Relaxed structures from a DFT study of HfCl4 adsorbed on bare MgO(100)

They can include metastable forms and reference structures, such as a clean host or a free molecule. Learned potentials proposed many of the starting structures, and made any amorphous part.

A slab (Cl4HfMg48O48), relaxed in r2SCAN+rVV10 with the first 32 atoms held:
101
Lattice="11.8655 0 0 0 11.8655 0 0 0 25" pbc="T T F"
O 1.464 1.476 5
O 4.431 1.476 5
O 7.397 1.476 5
O 10.364 1.476 5
Mg 2.948 2.96 5.04
Mg 5.915 2.96 5.04
Mg 8.881 2.96 5.04
Mg 11.847 2.96 5.04
O 1.464 4.442 5
O 4.431 4.442 5
O 7.397 4.442 5
O 10.364 4.442 5
Mg 2.948 5.926 5.04
Mg 5.915 5.926 5.04
Mg 8.881 5.926 5.04
Mg 11.847 5.926 5.04
O 1.464 7.408 5
O 4.431 7.408 5
O 7.397 7.408 5
O 10.364 7.408 5
Mg 2.948 8.892 5.04
Mg 5.915 8.892 5.04
Mg 8.881 8.892 5.04
Mg 11.847 8.892 5.04
O 1.464 10.375 5
O 4.431 10.375 5
O 7.397 10.375 5
O 10.364 10.375 5
Mg 2.948 11.859 5.04
Mg 5.915 11.859 5.04
Mg 8.881 11.859 5.04
Mg 11.847 11.859 5.04
Mg 1.465 1.476 7.039
Mg 4.428 1.476 7.142
Mg 7.397 1.476 7.115
Mg 10.367 1.476 7.142
O 5.912 2.96 7.115
O 8.883 2.96 7.115
Mg 1.465 4.44 7.142
Mg 7.397 4.445 7.118
Mg 4.441 4.452 7.116
Mg 10.355 4.452 7.117
O 2.948 5.923 7.115
O 5.918 5.93 7.109
O 8.876 5.93 7.109
O 11.847 5.923 7.115
Mg 1.465 7.409 7.115
Mg 4.434 7.409 7.118
Mg 7.397 7.409 7.111
Mg 10.361 7.409 7.118
O 2.948 8.894 7.115
O 5.918 8.888 7.109
O 8.876 8.888 7.109
O 11.847 8.894 7.115
Mg 1.465 10.378 7.142
Mg 4.441 10.366 7.116
Mg 7.397 10.372 7.118
Mg 10.355 10.366 7.117
O 5.912 11.858 7.115
O 8.883 11.858 7.115
O 0.006 0.017 7.164
O 2.924 0.017 7.163
O 0.006 2.935 7.164
O 2.924 2.935 7.163
O 4.422 1.476 9.216
O 7.397 1.476 9.23
O 10.373 1.476 9.217
Mg 5.931 2.962 9.206
Mg 8.864 2.963 9.205
O 1.465 4.433 9.216
O 7.397 4.443 9.23
O 4.466 4.477 9.2
O 10.329 4.477 9.201
Mg 2.951 5.942 9.206
Mg 5.921 5.933 9.197
Mg 8.873 5.933 9.197
Mg 11.844 5.942 9.206
O 1.465 7.409 9.23
O 4.431 7.409 9.23
O 7.397 7.409 9.229
O 10.364 7.409 9.23
Mg 2.951 8.875 9.205
Mg 5.921 8.885 9.197
Mg 8.873 8.885 9.197
Mg 11.844 8.875 9.205
O 4.466 10.341 9.2
O 10.329 10.341 9.2
O 1.465 10.385 9.217
O 7.397 10.375 9.23
Mg 5.931 11.855 9.205
Mg 8.864 11.855 9.205
Mg 3.056 3.067 9.286
Mg 11.739 3.067 9.286
Mg 3.056 11.751 9.285
Mg 11.739 11.75 9.287
O 1.466 1.477 9.751
Hf 1.465 1.476 11.667
Cl 3.159 3.171 12.016
Cl 11.637 3.17 12.018
Cl 3.159 11.649 12.018
Cl 11.635 11.646 12.009
